Relaxed structures from a DFT study of Si on C's site near the interface of SiO2 on 4H-SiC(11-20)

They can include metastable forms and reference structures, such as a clean host or a free molecule. Learned potentials proposed many of the starting structures, and made any amorphous part.

A periodic cell (C79H4O57Si107, charge +1, net moment 1 μB), relaxed in r2SCAN:
247
Lattice="10.6618 0 0 0 10.0772 0 0.455 0.5969 26.1351" pbc="T T T"
C 8.146 2.115 0.524
C 2.865 2.086 0.606
C 6.513 9.513 0.618
Si 2.931 0.166 0.725
Si 8.217 0.204 0.691
C 4.617 7.044 0.692
C 10.099 7.239 0.703
Si 6.394 7.62 0.691
Si 1.065 2.672 0.783
Si 6.372 2.718 0.785
C 0.986 4.552 0.786
Si 4.625 5.163 0.755
Si 9.972 5.363 0.807
C 6.385 4.585 0.851
Si 1.193 7.772 0.871
C 1.197 9.629 0.862
Si 9.048 2.758 2.149
Si 5.554 0.155 2.194
Si 0.145 0.255 2.185
Si 3.73 2.659 2.214
C 7.335 7.122 2.243
Si 9.113 7.796 2.224
C 3.805 9.598 2.236
C 9.078 9.676 2.25
C 5.502 2.039 2.277
C 0.158 2.1 2.273
C 3.724 4.546 2.275
C 9.085 4.652 2.3
Si 1.96 5.185 2.293
Si 7.3 5.235 2.333
C 2.033 7.068 2.336
Si 3.79 7.7 2.261
C 8.176 2.108 3.731
Si 8.18 0.216 3.777
C 2.802 1.996 3.757
Si 1.052 2.696 3.816
Si 6.391 2.696 3.8
C 1.077 4.581 3.828
C 6.398 4.583 3.834
Si 4.627 5.199 3.809
Si 9.981 5.25 3.828
C 4.665 7.099 3.795
C 10.022 7.195 3.783
Si 1.197 7.737 3.834
Si 6.438 7.74 3.786
C 6.426 9.624 3.752
Si 2.886 10.146 3.773
Si 0.116 0.242 5.334
Si 5.522 0.179 5.306
C 0.156 2.109 5.345
C 5.502 2.067 5.326
Si 3.717 2.668 5.315
Si 9.044 2.732 5.307
C 3.73 4.565 5.332
C 9.068 4.619 5.342
C 7.313 7.122 5.323
Si 3.77 7.719 5.342
Si 9.083 7.76 5.329
C 3.747 9.604 5.333
C 9.042 9.646 5.317
Si 1.965 5.204 5.36
Si 7.288 5.227 5.357
C 1.994 7.105 5.376
C 8.161 2.089 6.845
C 1.061 9.632 6.823
Si 2.84 0.18 6.859
Si 8.159 0.197 6.866
C 2.829 2.07 6.851
Si 1.057 2.711 6.891
Si 6.383 2.702 6.874
C 1.065 4.594 6.887
C 6.397 4.588 6.88
Si 4.623 5.207 6.878
Si 9.952 5.231 6.885
C 4.641 7.101 6.865
C 9.961 7.127 6.863
Si 1.072 7.742 6.882
Si 6.411 7.739 6.865
C 6.391 9.628 6.851
Si 0.159 0.193 8.398
C 0.159 2.082 8.415
C 5.492 2.077 8.405
Si 3.715 2.698 8.398
Si 9.046 2.71 8.402
C 3.725 4.586 8.406
C 9.059 4.596 8.406
Si 1.953 5.225 8.426
Si 7.283 5.223 8.419
C 1.957 7.122 8.41
C 7.293 7.118 8.396
Si 3.735 7.736 8.396
Si 9.064 7.746 8.406
C 3.718 9.624 8.391
C 9.05 9.636 8.39
Si 5.493 10.26 8.397
C 2.817 2.072 9.916
C 8.15 2.082 9.933
C 6.391 4.591 9.95
Si 4.616 5.218 9.948
Si 9.948 5.226 9.945
C 4.624 7.111 9.915
C 9.955 7.121 9.935
Si 1.063 7.745 9.948
Si 6.398 7.742 9.932
C 1.043 9.637 9.932
C 6.376 9.632 9.93
Si 2.821 10.257 9.934
Si 8.152 10.264 9.936
Si 1.044 2.705 9.969
Si 6.374 2.703 9.957
C 1.06 4.593 9.957
Si 3.729 7.728 11.445
C 5.47 2.082 11.493
C 10.798 2.096 11.521
Si 3.694 2.695 11.453
Si 9.028 2.708 11.479
C 3.721 4.577 11.476
C 9.06 4.595 11.472
Si 1.955 5.226 11.499
Si 7.283 5.223 11.487
C 1.954 7.12 11.474
C 7.306 7.119 11.455
Si 9.075 7.75 11.478
C 3.703 9.618 11.468
C 9.032 9.637 11.466
Si 5.467 10.267 11.471
Si 10.806 10.275 11.485
C 2.756 2.05 12.926
C 4.669 7.051 12.911
C 8.106 2.062 13.005
C 6.399 4.586 13.037
Si 4.617 5.174 13.024
Si 9.969 5.246 12.995
C 9.972 7.128 13.021
Si 1.09 7.758 13.027
Si 6.403 7.753 12.966
C 1.018 9.634 13.016
C 6.325 9.645 12.999
Si 2.783 10.249 13.004
Si 8.103 10.242 13.003
Si 1.04 2.741 13.079
Si 6.353 2.704 13.056
C 1.1 4.638 13.066
Si 3.865 7.697 14.405
Si 3.584 2.61 14.455
Si 8.992 2.746 14.456
C 9.05 4.624 14.501
Si 7.297 5.312 14.524
C 2.086 7.222 14.546
C 7.276 7.172 14.509
C 3.734 9.539 14.492
C 9.004 9.57 14.482
Si 10.711 10.236 14.52
C 5.373 2.057 14.58
C 10.737 2.052 14.596
C 3.738 4.513 14.601
Si 2.006 5.341 14.621
Si 9.036 7.714 14.551
Si 5.461 10.24 14.591
H 8.514 9.953 15.385
H 2.882 2.093 15.644
O 4.76 7.272 15.736
O 0.975 5.067 15.848
O 3.077 9.492 15.821
O 6.209 9.481 15.841
O 5.478 2.707 15.897
O 6.434 5.023 15.884
Si 10.028 5.318 15.945
O 9.71 6.93 15.877
O 0.576 9.492 15.872
O 8.462 2.342 15.972
O 0.354 2.435 16.006
Si 4.986 4.298 16.01
Si 6.293 7.833 15.96
Si 1.794 8.429 15.972
Si 9.696 2.795 16.957
O 9.618 4.414 17.244
O 4.3 4.614 17.428
O 6.915 7.488 17.41
O 1.633 7.635 17.356
O 9.685 2.018 18.341
Si 7.052 8.107 18.901
Si 4.46 4.269 18.99
Si 1.639 7.786 18.957
O 8.495 8.839 19.043
O 5.752 9.054 19.121
O 3.921 2.796 19.297
O 6.03 4.3 19.347
O 3.208 8.016 19.289
O 0.524 8.888 19.38
O 3.62 10.415 19.675
O 1.284 6.44 19.794
Si 9.26 2.067 19.895
O 3.638 5.3 19.901
Si 4.327 9.008 19.88
O 6.976 6.988 20.048
Si 9.736 9.165 20.048
O 7.704 2.418 20.077
Si 3.224 1.743 20.271
O 1.634 2.004 20.262
O 9.609 0.627 20.501
Si 6.816 3.647 20.598
O 10.07 3.192 20.725
Si 2.353 5.718 20.781
Si 0.897 3.004 21.288
O 7.636 4.84 21.307
O 1.638 4.426 21.423
O 9.616 8.329 21.428
O 4.569 8.62 21.437
Si 6.922 6.274 21.486
O 5.771 3.163 21.707
O 3.638 1.784 21.839
O 5.401 6.187 22.05
O 2.848 6.671 22.009
Si 4.292 7.324 22.37
O 7.68 7.088 22.633
Si 4.953 2.189 22.663
O 0.931 2.353 22.785
Si 8.749 8.259 22.781
O 5.851 0.91 23.027
O 8.015 9.643 23.149
Si 7.179 0.704 23.913
O 8.08 2.059 23.927
O 4.407 7.829 23.914
O 4.563 2.932 24.035
O 9.647 7.814 24.043
Si 0.857 3.22 24.141
O 10.04 3.853 24.052
O 2.244 4.042 24.376
O 7.601 4.594 24.447
O 0.824 9.405 24.442
Si 8.652 3.337 24.74
Si 1.667 0.599 24.978
Si 3.676 3.668 25.136
Si 10.2 8.74 25.221
Si 4.047 8.285 25.411
O 6.554 10.491 25.405
Si 7.796 5.795 25.538
O 7.463 7.408 25.5
O 4.352 5.093 25.567
O 4.002 9.929 25.598
O 9.372 10.115 25.559
O 0.688 2.53 25.653
O 9.397 5.623 25.749
O 2.523 7.79 25.732
H 6.046 2.893 25.756
H 1.964 5.559 26.056

A periodic cell (C79H4O57Si107, charge +3, net moment 1 μB), relaxed in r2SCAN:
247
Lattice="10.6618 0 0 0 10.0772 0 0.455 0.5969 26.1351" pbc="T T T"
C 8.179 2.129 0.546
C 2.875 2.063 0.597
C 4.601 7.078 0.634
C 6.573 9.502 0.559
Si 2.894 0.154 0.718
Si 4.623 5.18 0.713
C 10.093 7.206 0.699
Si 6.401 7.614 0.66
Si 8.222 0.249 0.793
Si 1.134 2.659 0.838
Si 6.384 2.732 0.776
C 0.979 4.514 0.758
C 6.388 4.599 0.823
Si 9.963 5.323 0.815
Si 1.19 7.74 0.91
C 1.141 9.624 1.04
Si 5.571 0.148 2.183
Si 3.755 2.663 2.208
Si 9.054 2.761 2.182
C 3.733 4.548 2.242
C 7.317 7.121 2.229
Si 3.8 7.69 2.245
Si 9.083 7.788 2.237
C 3.807 9.591 2.202
C 5.519 2.034 2.256
C 0.16 2.087 2.267
C 9.078 4.645 2.301
Si 1.969 5.16 2.293
Si 7.289 5.236 2.326
C 2.035 7.046 2.346
C 9.066 9.669 2.308
Si 0.161 0.225 2.528
C 2.82 2.015 3.742
C 8.175 2.101 3.737
Si 2.966 0.119 3.764
Si 8.148 0.208 3.817
Si 1.062 2.712 3.825
Si 6.392 2.696 3.805
C 1.077 4.584 3.822
C 6.395 4.581 3.82
Si 4.626 5.198 3.804
Si 9.969 5.234 3.838
C 4.659 7.096 3.778
C 10.001 7.176 3.777
Si 6.428 7.735 3.789
C 6.404 9.62 3.751
Si 1.166 7.641 3.85
Si 5.518 0.182 5.318
Si 10.742 0.256 5.339
C 0.157 2.112 5.334
C 5.502 2.067 5.32
Si 3.726 2.679 5.328
Si 9.037 2.732 5.322
C 3.731 4.569 5.321
C 9.062 4.615 5.341
C 7.303 7.119 5.316
Si 3.768 7.716 5.34
Si 9.069 7.752 5.346
C 3.741 9.603 5.321
C 9.027 9.639 5.329
Si 1.967 5.197 5.373
Si 7.28 5.226 5.361
C 1.991 7.1 5.378
C 2.826 2.073 6.842
C 8.157 2.088 6.846
C 1.053 9.633 6.786
C 6.383 9.627 6.849
Si 2.832 0.186 6.858
Si 8.147 0.198 6.89
Si 1.058 2.713 6.901
Si 6.38 2.704 6.884
C 1.059 4.594 6.882
C 6.392 4.589 6.875
Si 4.62 5.21 6.885
Si 9.946 5.23 6.896
C 4.633 7.104 6.855
C 9.954 7.124 6.86
Si 1.061 7.741 6.89
Si 6.403 7.738 6.873
Si 0.147 0.197 8.4
C 0.154 2.083 8.408
C 5.486 2.079 8.401
Si 3.712 2.702 8.406
Si 9.041 2.713 8.413
C 3.719 4.589 8.4
C 9.053 4.597 8.405
Si 1.948 5.227 8.434
Si 7.277 5.225 8.426
C 1.949 7.125 8.403
C 7.285 7.119 8.392
Si 3.727 7.739 8.399
Si 9.055 7.746 8.416
C 3.707 9.627 8.38
C 9.042 9.636 8.392
Si 5.483 10.263 8.406
C 2.811 2.074 9.912
C 8.144 2.083 9.931
C 6.384 4.593 9.947
C 4.615 7.114 9.909
C 9.948 7.122 9.933
Si 6.389 7.745 9.938
C 1.037 9.638 9.92
C 6.368 9.634 9.927
Si 2.814 10.261 9.937
Si 8.143 10.267 9.946
Si 1.04 2.708 9.976
Si 6.368 2.706 9.964
C 1.054 4.595 9.953
Si 4.61 5.221 9.954
Si 9.942 5.228 9.953
Si 1.055 7.747 9.952
Si 3.721 7.731 11.447
C 5.464 2.084 11.492
C 10.792 2.099 11.518
Si 3.689 2.699 11.458
Si 9.023 2.711 11.484
C 3.714 4.58 11.473
C 9.053 4.597 11.471
Si 1.949 5.229 11.504
Si 7.276 5.226 11.492
C 1.946 7.123 11.469
C 7.298 7.122 11.452
Si 9.067 7.753 11.484
C 3.694 9.621 11.463
C 9.025 9.639 11.465
Si 5.459 10.271 11.476
Si 10.797 10.279 11.487
C 2.751 2.054 12.925
C 4.661 7.054 12.907
C 8.099 2.065 13.001
C 6.391 4.589 13.036
Si 4.611 5.177 13.028
Si 9.963 5.25 12.998
C 9.964 7.132 13.02
Si 1.081 7.762 13.027
Si 6.395 7.757 12.968
C 1.01 9.638 13.012
C 6.318 9.648 12.998
Si 8.095 10.246 13.007
Si 2.775 10.254 13.005
Si 1.035 2.745 13.082
Si 6.346 2.708 13.061
C 1.093 4.641 13.065
Si 3.856 7.7 14.402
Si 3.577 2.612 14.459
Si 8.984 2.75 14.454
C 9.044 4.628 14.5
Si 7.292 5.315 14.525
C 2.077 7.225 14.539
C 7.269 7.174 14.507
C 3.728 9.541 14.491
C 8.996 9.574 14.482
Si 10.703 10.239 14.522
C 5.366 2.06 14.583
C 10.73 2.055 14.596
C 3.73 4.517 14.604
Si 1.999 5.345 14.623
Si 9.028 7.719 14.554
Si 5.454 10.244 14.596
H 8.506 9.957 15.386
H 2.869 2.092 15.644
O 4.749 7.269 15.732
O 0.968 5.071 15.849
O 3.069 9.493 15.819
O 6.201 9.479 15.843
O 5.468 2.712 15.899
O 6.43 5.027 15.885
Si 10.021 5.324 15.946
O 9.702 6.935 15.878
O 0.569 9.492 15.872
O 8.449 2.347 15.966
O 0.343 2.439 16.006
Si 4.982 4.304 16.011
Si 6.28 7.831 15.955
Si 1.786 8.43 15.963
Si 9.682 2.803 16.948
O 9.609 4.419 17.245
O 1.633 7.623 17.344
O 4.314 4.62 17.443
O 6.893 7.484 17.413
O 9.656 2.025 18.337
Si 1.639 7.751 18.94
Si 7.04 8.145 18.878
Si 4.489 4.235 18.988
O 8.486 8.884 18.993
O 5.728 9.082 19.103
O 4.141 2.686 19.237
O 3.222 7.92 19.29
O 6.039 4.398 19.405
O 0.536 8.872 19.37
O 3.485 10.344 19.616
O 1.262 6.411 19.785
Si 4.293 8.989 19.836
Si 9.243 2.071 19.884
O 3.551 5.121 19.945
Si 9.737 9.179 19.986
O 1.734 2.166 20.145
O 7.698 2.453 20.115
O 7 7.068 20.074
Si 3.287 1.727 20.179
O 9.615 0.63 20.488
Si 6.833 3.704 20.625
O 10.079 3.171 20.729
Si 2.313 5.699 20.791
Si 0.925 3.025 21.222
O 7.661 4.895 21.336
O 9.585 8.335 21.371
O 4.544 8.654 21.411
O 1.544 4.478 21.541
Si 6.921 6.321 21.484
O 3.705 1.737 21.756
O 5.806 3.228 21.769
O 5.398 6.229 22.042
O 2.839 6.675 21.989
Si 4.27 7.355 22.331
Si 4.987 2.164 22.61
O 1.009 2.272 22.701
O 7.662 7.128 22.669
Si 8.775 8.256 22.734
O 5.934 0.901 22.954
O 8.154 9.634 23.3
Si 7.208 0.707 23.896
O 9.78 7.762 23.933
O 4.355 7.866 23.885
O 8.152 2.03 23.971
O 4.53 2.801 24.032
Si 0.936 3.178 23.998
O 10.135 3.78 24.16
O 2.261 3.994 24.396
O 7.654 4.572 24.432
O 0.9 9.525 24.564
Si 8.687 3.325 24.766
Si 3.719 3.629 25.118
Si 10.312 8.573 25.16
O 0.914 2.211 25.45
Si 3.986 8.349 25.359
O 6.551 10.487 25.38
O 4.376 5.058 25.533
Si 7.812 5.792 25.514
O 7.521 7.416 25.482
O 3.845 9.997 25.524
Si 0.72 0.599 25.679
H 6.091 2.889 25.73
O 9.415 5.617 25.728
O 2.487 7.794 25.747
O 9.706 10.266 25.698
H 1.959 5.52 26.029

A periodic cell (C79H4O57Si107), relaxed in r2SCAN:
247
Lattice="10.6618 0 0 0 10.0772 0 0.455 0.5969 26.1351" pbc="T T T"
C 8.107 2.119 0.485
C 6.437 9.516 0.54
Si 2.818 0.17 0.584
C 2.837 2.094 0.568
C 4.567 7.083 0.637
Si 6.354 7.629 0.631
C 1.071 9.528 0.602
Si 8.103 0.214 0.652
Si 1.033 2.672 0.72
Si 6.342 2.736 0.742
C 0.943 4.547 0.733
Si 4.585 5.199 0.691
C 10.055 7.239 0.711
C 6.348 4.605 0.79
Si 9.928 5.366 0.76
Si 1.18 7.678 0.864
Si 10.681 0.265 1.933
Si 5.504 0.151 2.111
Si 9.014 2.754 2.102
C 3.751 9.623 2.132
C 5.492 2.041 2.237
C 0.109 2.118 2.198
Si 3.733 2.689 2.161
C 3.712 4.557 2.215
C 9.021 4.63 2.239
Si 1.932 5.13 2.248
C 7.269 7.121 2.202
Si 3.735 7.713 2.23
Si 9.049 7.779 2.21
C 8.954 9.672 2.175
Si 7.249 5.239 2.289
C 2.008 6.979 2.319
Si 8.14 0.212 3.749
Si 3.054 0.251 3.732
C 2.856 2.12 3.73
C 8.154 2.105 3.711
Si 1.027 9.605 3.708
C 6.373 9.628 3.716
Si 1.023 2.658 3.783
Si 6.369 2.689 3.773
C 1.025 4.554 3.806
C 6.358 4.582 3.802
Si 4.586 5.206 3.772
Si 9.887 5.179 3.795
C 4.617 7.108 3.766
C 9.875 7.059 3.774
Si 1.044 7.457 3.823
Si 6.387 7.745 3.755
Si 5.514 0.172 5.311
C 5.491 2.066 5.318
Si 3.718 2.704 5.298
Si 9.008 2.716 5.305
C 3.714 4.579 5.322
C 9.01 4.588 5.338
Si 7.24 5.222 5.334
C 7.249 7.116 5.311
Si 3.714 7.726 5.309
Si 9.023 7.737 5.317
C 3.761 9.62 5.327
C 8.958 9.634 5.337
C 0.117 2.122 5.362
Si 1.934 5.165 5.36
C 1.95 7.041 5.386
Si 10.691 0.253 5.495
Si 2.811 0.182 6.846
C 2.805 2.077 6.833
Si 8.109 0.178 6.878
C 8.13 2.073 6.853
Si 1.024 2.708 6.89
Si 6.358 2.698 6.866
C 1.029 4.581 6.893
C 6.361 4.587 6.873
Si 4.588 5.219 6.865
Si 9.915 5.217 6.866
C 4.592 7.11 6.853
C 9.918 7.115 6.858
Si 1.034 7.729 6.879
Si 6.365 7.736 6.855
C 1.029 9.624 6.922
C 6.358 9.621 6.87
C 5.464 2.073 8.405
C 10.796 2.071 8.429
Si 3.687 2.695 8.385
Si 9.02 2.698 8.4
C 3.696 4.584 8.4
C 9.029 4.587 8.402
Si 1.923 5.22 8.421
Si 7.253 5.217 8.406
C 1.923 7.114 8.417
C 7.258 7.111 8.392
Si 3.699 7.736 8.387
Si 9.032 7.738 8.4
C 3.685 9.624 8.395
C 9.023 9.627 8.406
Si 5.459 10.254 8.399
Si 10.803 10.254 8.448
C 2.793 2.067 9.918
C 8.125 2.074 9.94
C 6.366 4.585 9.946
Si 4.59 5.213 9.938
Si 9.922 5.218 9.937
C 4.596 7.107 9.913
C 9.928 7.113 9.935
Si 6.371 7.736 9.927
C 6.35 9.626 9.938
Si 2.796 10.251 9.939
Si 8.127 10.255 9.941
Si 1.02 2.699 9.971
Si 6.349 2.696 9.951
C 1.035 4.587 9.96
Si 1.038 7.738 9.953
C 1.02 9.628 9.978
Si 3.709 7.722 11.444
C 5.45 2.075 11.497
C 10.778 2.09 11.533
Si 3.674 2.689 11.451
Si 9.007 2.7 11.479
C 3.702 4.571 11.475
C 9.039 4.588 11.471
Si 1.935 5.218 11.496
Si 7.262 5.216 11.478
C 1.935 7.111 11.48
C 7.284 7.113 11.456
Si 9.055 7.744 11.476
C 3.684 9.612 11.476
C 9.011 9.631 11.478
Si 5.448 10.26 11.476
Si 10.787 10.267 11.509
C 2.74 2.043 12.931
C 4.653 7.045 12.915
C 8.088 2.056 13.011
C 6.383 4.579 13.034
Si 4.602 5.168 13.019
Si 9.954 5.24 12.988
C 9.957 7.122 13.021
Si 6.388 7.748 12.968
Si 1.077 7.752 13.031
C 1.003 9.628 13.041
C 6.309 9.638 13.009
Si 2.769 10.241 13.011
Si 8.087 10.236 13.01
Si 1.023 2.734 13.084
Si 6.335 2.697 13.056
C 1.085 4.63 13.068
Si 3.859 7.688 14.414
Si 3.571 2.602 14.457
Si 8.977 2.74 14.458
C 9.04 4.619 14.496
Si 7.29 5.308 14.513
C 2.077 7.214 14.549
C 7.265 7.167 14.514
Si 9.024 7.71 14.547
C 3.724 9.53 14.501
C 8.991 9.566 14.492
Si 10.7 10.225 14.541
C 5.359 2.047 14.584
C 10.722 2.045 14.608
C 3.727 4.506 14.603
Si 1.995 5.334 14.619
Si 5.452 10.229 14.602
H 8.497 9.94 15.397
H 2.869 2.09 15.65
O 4.759 7.265 15.749
O 0.963 5.06 15.847
O 3.061 9.484 15.827
O 5.468 2.703 15.899
O 6.437 5.014 15.876
Si 10.017 5.319 15.936
O 9.703 6.93 15.873
O 0.562 9.474 15.895
O 6.201 9.469 15.856
O 8.444 2.348 15.977
O 0.335 2.437 16.018
Si 4.987 4.296 16.002
Si 6.295 7.821 15.983
Si 1.784 8.412 15.977
Si 9.675 2.808 16.961
O 9.599 4.429 17.24
O 4.343 4.635 17.432
O 6.94 7.476 17.434
O 1.658 7.596 17.354
O 9.661 2.054 18.353
Si 7.162 8.125 18.914
Si 4.548 4.277 18.985
Si 1.73 7.787 18.952
O 8.606 8.876 18.959
O 5.855 9.063 19.138
O 3.311 8.02 19.219
O 4.007 2.8 19.262
O 6.119 4.319 19.34
O 0.634 8.919 19.35
O 3.693 10.42 19.612
O 1.391 6.467 19.835
Si 4.405 9.019 19.849
Si 9.299 2.097 19.923
O 3.739 5.302 19.91
Si 9.833 9.2 19.991
O 7.189 7.083 20.141
Si 3.291 1.743 20.221
O 1.702 2.007 20.214
O 7.746 2.432 20.162
O 9.682 0.647 20.477
Si 6.866 3.692 20.634
O 10.152 3.198 20.736
Si 2.455 5.7 20.798
Si 0.983 2.975 21.291
O 7.74 4.857 21.312
O 1.728 4.401 21.405
O 9.714 8.365 21.36
O 4.602 8.641 21.407
Si 7.161 6.336 21.575
O 5.781 3.266 21.729
O 3.701 1.79 21.781
O 3.005 6.616 22.02
O 5.64 6.332 22.14
Si 4.407 7.358 22.373
Si 4.99 2.211 22.638
O 8.081 6.993 22.727
O 1.018 2.282 22.764
Si 8.976 8.333 22.789
O 5.906 0.927 22.919
O 8.006 9.583 23.094
Si 7.19 0.668 23.863
O 8.075 2.032 23.89
O 4.429 7.882 23.896
O 10.116 8.235 23.934
O 4.546 2.884 24.025
O 10.052 3.769 24.019
Si 0.87 3.127 24.132
O 2.238 4.015 24.312
O 7.601 4.566 24.409
Si 8.65 3.305 24.712
Si 3.652 3.669 25.1
Si 10.336 8.975 25.342
O 6.472 10.458 25.314
O 7.464 7.42 25.44
Si 3.977 8.35 25.362
O 1.05 9.894 25.352
O 4.331 5.098 25.506
Si 7.781 5.797 25.48
O 3.892 9.989 25.455
O 9.227 10.149 25.492
O 0.777 2.45 25.605
H 6.016 2.885 25.724
O 9.391 5.651 25.656
O 2.497 7.73 25.695
H 1.927 5.569 26.013

A periodic cell (C79H4O57Si107), relaxed in r2SCAN:
247
Lattice="10.6618 0 0 0 10.0772 0 0.455 0.5969 26.1351" pbc="T T T"
C 8.128 2.025 0.482
Si 8 0.115 0.612
C 2.928 2.224 0.577
C 4.482 7.116 0.621
Si 6.29 7.593 0.627
C 6.3 9.488 0.586
Si 1.137 2.778 0.717
C 0.962 4.607 0.723
Si 4.567 5.218 0.681
Si 9.887 5.26 0.747
C 9.911 7.088 0.668
Si 6.355 2.681 0.754
C 6.327 4.555 0.788
Si 2.714 0.393 0.921
Si 1.04 7.581 0.925
Si 0.058 9.576 1.163
C 0.985 0.731 1.96
C 8.993 9.538 2.042
Si 9.116 2.619 2.095
Si 5.48 0.14 2.158
C 0.346 2.125 2.22
Si 3.786 2.735 2.201
C 9.048 4.523 2.241
C 3.732 4.585 2.23
C 7.207 7.039 2.196
Si 8.963 7.666 2.185
C 5.518 2.026 2.265
Si 1.946 5.137 2.269
Si 7.252 5.159 2.283
C 1.998 6.958 2.328
Si 3.705 7.731 2.252
C 3.744 9.639 2.256
Si 0.997 9.743 3.511
Si 8.224 0.157 3.686
C 8.217 2.047 3.697
C 9.868 7.041 3.742
C 6.43 9.605 3.702
Si 3.057 0.256 3.846
C 2.916 2.139 3.771
Si 1.109 2.72 3.827
Si 6.42 2.659 3.78
C 1.052 4.585 3.826
C 6.378 4.552 3.812
Si 4.61 5.216 3.783
Si 9.908 5.156 3.787
C 4.613 7.115 3.775
Si 1.021 7.545 3.772
Si 6.386 7.722 3.755
Si 5.569 0.167 5.315
C 5.54 2.061 5.329
Si 3.768 2.723 5.321
Si 9.048 2.703 5.297
C 3.735 4.603 5.334
C 9.032 4.577 5.332
Si 7.264 5.21 5.334
C 1.943 7.108 5.348
C 7.262 7.105 5.307
Si 3.727 7.742 5.318
Si 9.037 7.726 5.302
C 8.999 9.62 5.31
Si 10.727 0.271 5.412
C 0.16 2.141 5.364
Si 1.953 5.215 5.355
C 3.814 9.625 5.374
C 2.841 2.087 6.844
C 8.168 2.068 6.848
C 9.936 7.115 6.845
Si 2.846 0.193 6.859
Si 8.147 0.173 6.858
Si 1.06 2.723 6.89
Si 6.398 2.696 6.872
C 1.058 4.601 6.887
C 6.386 4.586 6.876
Si 4.615 5.227 6.872
Si 9.938 5.218 6.86
C 4.61 7.115 6.856
Si 1.048 7.749 6.863
Si 6.387 7.734 6.854
C 1.056 9.64 6.864
C 6.398 9.617 6.873
C 0.166 2.081 8.424
C 5.495 2.076 8.408
Si 3.717 2.703 8.393
Si 9.051 2.7 8.395
C 3.72 4.592 8.404
C 9.054 4.589 8.398
Si 1.946 5.232 8.418
Si 7.279 5.219 8.407
C 1.943 7.128 8.402
C 7.28 7.113 8.391
Si 3.721 7.744 8.389
Si 9.054 7.741 8.391
C 3.712 9.632 8.405
C 9.055 9.63 8.391
Si 0.168 10.264 8.415
Si 5.49 10.258 8.399
C 2.82 2.074 9.921
C 8.153 2.078 9.936
C 6.39 4.589 9.947
Si 4.614 5.219 9.941
Si 9.945 5.222 9.933
C 4.618 7.113 9.913
C 9.949 7.118 9.928
Si 1.059 7.746 9.942
Si 6.394 7.74 9.926
C 6.377 9.63 9.937
Si 2.821 10.258 9.941
Si 8.155 10.259 9.93
Si 1.047 2.707 9.969
Si 6.376 2.7 9.954
C 1.059 4.594 9.956
C 1.044 9.636 9.955
Si 3.73 7.728 11.442
C 5.475 2.08 11.5
C 10.802 2.095 11.528
Si 3.698 2.695 11.453
Si 9.031 2.705 11.478
C 3.724 4.577 11.475
C 9.061 4.593 11.468
Si 1.956 5.225 11.492
Si 7.284 5.221 11.479
C 1.954 7.119 11.471
C 7.305 7.118 11.456
Si 9.075 7.749 11.47
C 3.706 9.618 11.477
C 9.034 9.636 11.47
Si 5.472 10.265 11.476
Si 10.809 10.273 11.493
C 2.763 2.049 12.931
C 4.673 7.05 12.912
C 8.112 2.062 13.013
C 6.403 4.585 13.036
Si 4.622 5.173 13.018
Si 9.973 5.244 12.986
C 9.975 7.127 13.017
Si 1.094 7.758 13.023
Si 6.408 7.753 12.969
C 1.023 9.634 13.028
C 6.33 9.644 13.01
Si 2.79 10.247 13.01
Si 8.109 10.242 13.005
Si 1.045 2.739 13.079
Si 6.357 2.702 13.061
C 1.104 4.636 13.063
Si 3.873 7.693 14.407
Si 3.591 2.607 14.458
Si 9 2.745 14.464
C 9.058 4.624 14.497
Si 7.306 5.312 14.517
C 2.093 7.219 14.54
C 7.282 7.171 14.518
Si 9.041 7.716 14.545
C 3.742 9.535 14.502
C 9.011 9.572 14.486
Si 10.721 10.232 14.53
C 5.379 2.054 14.593
C 10.747 2.052 14.603
C 3.744 4.512 14.598
Si 2.013 5.34 14.611
Si 5.471 10.234 14.606
H 8.518 9.948 15.39
H 2.888 2.095 15.649
O 4.767 7.263 15.741
O 0.983 5.07 15.841
O 3.081 9.481 15.83
O 5.475 2.714 15.909
O 6.447 5.019 15.878
Si 10.038 5.328 15.934
O 9.72 6.939 15.871
O 0.583 9.482 15.883
O 6.216 9.467 15.86
O 0.369 2.445 16.01
O 8.481 2.351 15.989
Si 4.992 4.309 16.007
Si 6.301 7.817 15.984
Si 1.8 8.413 15.971
Si 9.719 2.818 16.963
O 9.628 4.439 17.239
O 1.651 7.592 17.343
O 4.32 4.667 17.422
O 6.906 7.454 17.447
O 9.742 2.078 18.364
Si 1.692 7.794 18.941
Si 7.103 8.116 18.923
Si 4.508 4.324 18.983
O 8.547 8.864 18.955
O 5.81 9.072 19.122
O 3.259 8.069 19.224
O 3.901 2.88 19.281
O 6.084 4.303 19.306
O 0.577 8.913 19.317
O 3.701 10.479 19.555
O 1.376 6.474 19.834
Si 4.364 9.061 19.837
Si 9.322 2.111 19.921
O 3.763 5.385 19.93
Si 9.782 9.197 19.968
O 7.769 2.47 20.093
Si 3.258 1.764 20.22
O 1.662 1.984 20.235
O 7.082 7.094 20.17
O 9.645 0.642 20.466
Si 6.835 3.674 20.593
O 10.145 3.193 20.793
Si 2.452 5.737 20.811
Si 0.991 2.981 21.317
O 7.618 4.864 21.327
O 9.657 8.341 21.322
O 1.754 4.405 21.39
O 4.536 8.712 21.404
Si 7.051 6.344 21.604
O 5.772 3.165 21.667
O 3.672 1.765 21.782
O 2.951 6.677 22.043
O 5.564 6.447 22.259
Si 4.317 7.479 22.429
Si 4.973 2.173 22.632
O 8.053 6.931 22.721
Si 8.903 8.292 22.736
O 1.076 2.29 22.788
O 5.838 0.875 22.974
O 7.885 9.508 23.027
Si 7.12 0.559 23.92
O 8.019 1.922 23.95
O 4.244 8.123 23.92
O 10.057 8.172 23.872
O 4.566 2.935 23.986
O 10.035 3.652 24.019
Si 0.898 3.122 24.159
O 2.253 4.045 24.32
O 7.569 4.473 24.405
Si 8.629 3.215 24.718
Si 3.697 3.717 25.077
Si 10.06 8.827 25.326
O 6.278 10.371 25.349
Si 3.801 8.485 25.433
O 8.799 9.872 25.397
O 4.343 5.169 25.459
Si 7.751 5.717 25.47
O 7.423 7.346 25.451
O 9.359 5.508 25.641
O 0.482 10.017 25.623
O 0.862 2.494 25.653
H 6.033 2.798 25.744
O 2.318 7.825 25.675
O 3.47 10.089 25.744
H 1.92 5.663 26.006
